Relaxed surfaces of Y3NbO7 (C2221)

Miller indices refer to the conventional cell with roughly a = 10.5 Å, b = 7.4 Å, c = 7.5 Å. A slab's termination, or an adsorbate's site, needn't be the most stable one. Unless it was free, the lattice is the bulk crystal's, which may come from another functional.

A (101) slab (8 Nb, 56 O and 24 Y atoms), relaxed in r2SCAN:
88
Lattice="7.5143 0 0 0 12.8503 0 0 0 26.5854" pbc="T T F"
O 7.512 12.162 7.595
O 1.469 2.071 7.797
O 5.939 2.047 7.943
O 5.229 8.607 7.983
O 3.076 5.948 8.118
O 3.716 11.872 8.236
O 2.296 8.712 8.271
O 0.102 5.405 8.364
Nb 0.029 1.026 8.455
Y 5.703 10.938 8.584
Nb 3.737 7.583 8.658
Y 1.731 10.994 8.684
Y 1.802 4.121 8.766
Y 7.168 7.567 8.837
Y 4.053 1.091 8.955
Y 5.856 4.217 9.017
O 5.368 6.419 9.449
O 7.438 9.794 9.413
O 3.809 3.331 9.531
O 5.989 0.092 9.67
O 1.307 0.189 9.764
O 7.512 2.743 9.848
O 3.499 7.832 10.605
O 5.047 10.5 10.683
O 2.171 10.611 10.851
O 7.503 7.475 11.048
O 1.577 4.475 11.058
O 3.793 0.99 11.175
O 6.075 4.433 11.291
Nb 7.496 3.141 11.696
Y 5.431 6.579 11.681
Y 0.229 9.663 11.723
Nb 3.692 9.665 11.742
Y 3.504 3.32 11.779
Y 1.91 6.563 11.827
Y 5.531 12.631 11.825
Y 1.973 12.784 11.87
O 6.262 1.878 12.347
O 1.57 2.143 12.362
O 3.693 5.507 12.527
O 0.015 11.813 12.505
O 5.067 8.643 12.665
O 2.184 8.727 12.682
O 3.772 11.213 12.893
O 0.015 3.8 13.692
O 5.941 6.286 13.904
O 1.31 6.37 13.92
O 3.773 3.2 14.08
O 7.45 9.506 14.059
O 5.327 0.02 14.223
O 2.505 0.285 14.239
Y 5.73 2.229 14.715
Y 1.774 2.382 14.761
Nb 7.449 5.348 14.843
Y 5.667 8.45 14.758
Y 7.262 11.693 14.807
Y 3.986 5.35 14.863
Y 1.674 8.434 14.904
Nb 3.739 11.872 14.889
O 2.318 10.58 15.295
O 0.035 1.172 15.411
O 3.746 7.538 15.538
O 5.334 10.538 15.528
O 5.929 4.402 15.734
O 1.29 4.513 15.902
O 7.256 7.181 15.981
O 3.754 12.27 16.737
O 5.064 1.974 16.821
O 2.232 2.071 16.915
O 1.611 8.594 17.137
O 0.052 11.682 17.054
O 3.681 5.219 17.173
Y 0.296 1.072 17.63
Y 2.099 10.796 17.568
Y 3.411 7.446 17.749
Y 5.559 10.892 17.819
Y 5.488 4.019 17.901
Nb 7.494 7.43 17.927
Y 1.946 4.075 18.001
Nb 3.786 1.137 18.131
O 3.859 9.608 18.221
O 7.474 3.141 18.35
O 6.053 6.301 18.315
O 6.833 9.065 18.467
O 2.182 0.116 18.643
O 1.472 6.406 18.602
O 5.226 0.092 18.788
O 3.755 2.851 18.99

A (101) slab (6 Nb, 42 O and 18 Y atoms), relaxed in RPBE:
66
Lattice="7.6885 0 0 0 13.0137 0 0 0 23.6656" pbc="T T F"
O 7.653 12.349 7.56
O 1.4 2.156 7.714
O 6.08 2.085 7.921
O 5.352 8.67 7.994
O 3.097 6.075 8.194
O 3.806 12.019 8.234
O 2.448 8.896 8.255
Nb 0.008 1.077 8.404
O 0.098 5.454 8.42
Y 5.829 11.08 8.633
Nb 3.818 7.708 8.704
Y 1.762 11.123 8.668
Y 1.83 4.161 8.801
Y 4.222 1.085 8.935
Y 7.257 7.628 8.901
Y 6.035 4.256 9.116
O 7.584 9.913 9.426
O 5.479 6.488 9.537
O 3.907 3.354 9.552
O 6.112 0.077 9.672
O 1.34 0.169 9.689
O 0.022 2.741 9.917
O 3.595 8.015 10.682
O 5.068 10.659 10.784
O 2.181 10.708 10.879
O 1.647 4.46 11.143
O 7.683 7.575 11.121
O 3.837 0.962 11.155
O 6.379 4.576 11.359
Y 1.931 12.927 11.716
Nb 0.011 3.25 11.833
Y 3.516 3.25 11.833
Y 5.601 6.7 11.809
Y 0.297 9.757 11.833
Nb 3.747 9.757 11.833
Y 1.931 6.586 11.95
Y 5.601 12.813 11.856
O 6.379 1.924 12.307
O 1.647 2.04 12.523
O 3.837 5.538 12.511
O 7.683 11.939 12.544
O 2.181 8.805 12.787
O 5.068 8.854 12.882
O 3.595 11.498 12.984
O 0.022 3.759 13.749
O 1.34 6.331 13.977
O 6.112 6.422 13.993
O 5.479 0.012 14.129
O 3.907 3.146 14.114
O 7.584 9.6 14.239
Y 6.035 2.244 14.55
Y 4.222 5.415 14.731
Y 7.257 11.886 14.764
Y 1.83 2.338 14.865
Y 1.762 8.39 14.998
Y 5.829 8.434 15.033
Nb 3.818 11.806 14.962
O 0.098 1.046 15.245
Nb 0.008 5.423 15.261
O 3.806 7.495 15.432
O 2.448 10.618 15.41
O 3.097 0.424 15.471
O 6.08 4.415 15.745
O 5.352 10.844 15.672
O 1.4 4.344 15.952
O 7.653 7.165 16.105

A (101) slab with H added as an adsorbate (1 H, 6 Nb, 42 O and 18 Y atoms, net moment 1 μB), relaxed in RPBE with the first 41 atoms held:
67
Lattice="7.6885 0 0 0 13.0137 0 0 0 23.6656" pbc="T T F"
O 7.653 12.349 6.31
O 1.4 2.156 6.464
O 6.08 2.085 6.671
O 5.352 8.67 6.744
O 3.097 6.075 6.944
O 2.448 8.896 7.005
O 3.806 12.019 6.984
Nb 0.008 1.077 7.154
O 0.098 5.454 7.17
Y 1.762 11.123 7.418
Y 5.829 11.08 7.383
Nb 3.818 7.708 7.454
Y 1.83 4.161 7.551
Y 4.222 1.085 7.685
Y 7.257 7.628 7.651
Y 6.035 4.256 7.866
O 7.584 9.913 8.176
O 3.907 3.354 8.302
O 5.479 6.488 8.287
O 6.112 0.077 8.422
O 1.34 0.169 8.439
O 0.022 2.741 8.667
O 3.595 8.015 9.432
O 5.068 10.659 9.534
O 2.181 10.708 9.629
O 3.837 0.962 9.905
O 1.647 4.46 9.893
O 7.683 7.575 9.871
O 6.379 4.576 10.109
Y 1.931 12.927 10.466
Nb 0.011 3.25 10.583
Y 3.516 3.25 10.583
Y 5.601 6.7 10.559
Y 0.297 9.757 10.583
Nb 3.747 9.757 10.583
Y 5.601 12.813 10.606
Y 1.931 6.586 10.7
O 6.379 1.924 11.057
O 1.647 2.04 11.273
O 3.837 5.538 11.261
O 7.683 11.939 11.294
O 5.272 8.7 11.583
O 2.147 8.757 11.566
O 3.552 11.645 11.74
O 0.074 3.8 12.532
O 1.549 6.206 12.829
O 6.088 6.241 12.806
O 5.519 0.037 12.917
O 3.972 3.158 12.862
O 7.619 9.637 13.043
Y 6.089 2.234 13.318
Y 3.715 5.46 13.463
Y 7.288 11.877 13.503
Y 1.942 2.206 13.593
Y 1.763 8.477 13.749
Y 5.768 8.528 13.705
Nb 3.829 11.813 13.668
Nb 7.486 5.51 13.865
O 0.157 1.034 14.002
O 3.791 7.528 14.201
O 2.447 10.657 14.189
O 3.151 0.438 14.264
O 5.351 10.794 14.349
O 1.933 4.269 14.767
O 6.429 4.283 14.766
O 7.639 7.188 14.784
H 1.912 4.266 15.737

A (101) slab with H added as an adsorbate (1 H, 6 Nb, 42 O and 18 Y atoms, net moment 1 μB), relaxed in RPBE with the first 41 atoms held:
67
Lattice="7.6885 0 0 0 13.0137 0 0 0 23.6656" pbc="T T F"
O 7.653 12.349 6.31
O 1.4 2.156 6.464
O 6.08 2.085 6.671
O 5.352 8.67 6.744
O 3.097 6.075 6.944
O 2.448 8.896 7.005
O 3.806 12.019 6.984
Nb 0.008 1.077 7.154
O 0.098 5.454 7.17
Y 1.762 11.123 7.418
Y 5.829 11.08 7.383
Nb 3.818 7.708 7.454
Y 1.83 4.161 7.551
Y 4.222 1.085 7.685
Y 7.257 7.628 7.651
Y 6.035 4.256 7.866
O 7.584 9.913 8.176
O 3.907 3.354 8.302
O 5.479 6.488 8.287
O 6.112 0.077 8.422
O 1.34 0.169 8.439
O 0.022 2.741 8.667
O 3.595 8.015 9.432
O 5.068 10.659 9.534
O 2.181 10.708 9.629
O 3.837 0.962 9.905
O 1.647 4.46 9.893
O 7.683 7.575 9.871
O 6.379 4.576 10.109
Y 1.931 12.927 10.466
Nb 0.011 3.25 10.583
Y 3.516 3.25 10.583
Y 5.601 6.7 10.559
Y 0.297 9.757 10.583
Nb 3.747 9.757 10.583
Y 5.601 12.813 10.606
Y 1.931 6.586 10.7
O 6.379 1.924 11.057
O 1.647 2.04 11.273
O 3.837 5.538 11.261
O 7.683 11.939 11.294
O 5.277 8.762 11.536
O 2.146 8.789 11.569
O 3.647 11.673 11.684
O 0.03 3.745 12.529
O 1.314 6.335 12.738
O 6.111 6.35 12.775
O 3.917 3.144 12.867
O 5.451 0.056 13.023
O 7.62 9.632 13.101
Y 6.055 2.26 13.333
Y 4.212 5.407 13.483
Y 7.449 11.859 13.507
Y 1.803 2.485 13.57
Nb 3.88 11.826 13.611
Y 1.717 8.312 13.715
Y 5.78 8.44 13.661
O 0.192 1.057 13.992
Nb 7.652 5.43 14.037
O 2.146 11.22 14.073
O 3.771 7.502 14.161
O 5.174 10.691 14.336
O 3.227 0.615 14.544
O 6.07 4.377 14.542
O 1.412 4.388 14.712
O 7.643 7.147 14.875
H 2.519 0.284 15.126

A (101) slab (6 Nb, 42 O and 18 Y atoms), relaxed in RPBE with the first 41 atoms held:
66
Lattice="7.6885 0 0 0 13.0137 0 0 0 23.6656" pbc="T T F"
O 7.653 12.349 6.31
O 1.4 2.156 6.464
O 6.08 2.085 6.671
O 5.352 8.67 6.744
O 3.097 6.075 6.944
O 2.448 8.896 7.005
O 3.806 12.019 6.984
Nb 0.008 1.077 7.154
O 0.098 5.454 7.17
Y 1.762 11.123 7.418
Y 5.829 11.08 7.383
Nb 3.818 7.708 7.454
Y 1.83 4.161 7.551
Y 4.222 1.085 7.685
Y 7.257 7.628 7.651
Y 6.035 4.256 7.866
O 7.584 9.913 8.176
O 3.907 3.354 8.302
O 5.479 6.488 8.287
O 6.112 0.077 8.422
O 1.34 0.169 8.439
O 0.022 2.741 8.667
O 3.595 8.015 9.432
O 5.068 10.659 9.534
O 2.181 10.708 9.629
O 3.837 0.962 9.905
O 1.647 4.46 9.893
O 7.683 7.575 9.871
O 6.379 4.576 10.109
Y 1.931 12.927 10.466
Nb 0.011 3.25 10.583
Y 3.516 3.25 10.583
Y 5.601 6.7 10.559
Y 0.297 9.757 10.583
Nb 3.747 9.757 10.583
Y 5.601 12.813 10.606
Y 1.931 6.586 10.7
O 6.379 1.924 11.057
O 1.647 2.04 11.273
O 3.837 5.538 11.261
O 7.683 11.939 11.294
O 2.172 8.832 11.535
O 5.058 8.809 11.628
O 3.613 11.493 11.738
O 0.022 3.787 12.486
O 6.324 6.37 12.713
O 1.583 6.368 12.772
O 5.476 0.026 12.876
O 3.919 3.155 12.866
O 7.57 9.596 12.997
Y 6.043 2.277 13.306
Y 3.56 5.426 13.506
Y 7.249 11.892 13.52
Y 1.861 2.298 13.62
Nb 3.84 11.827 13.722
Y 5.866 8.323 13.768
Y 1.775 8.475 13.752
O 0.097 1.046 13.992
Nb 7.655 5.419 13.987
O 3.813 7.513 14.204
O 2.43 10.666 14.158
O 3.131 0.448 14.255
O 5.349 10.879 14.446
O 1.665 4.411 14.511
O 6.316 4.326 14.668
O 7.683 7.159 14.848
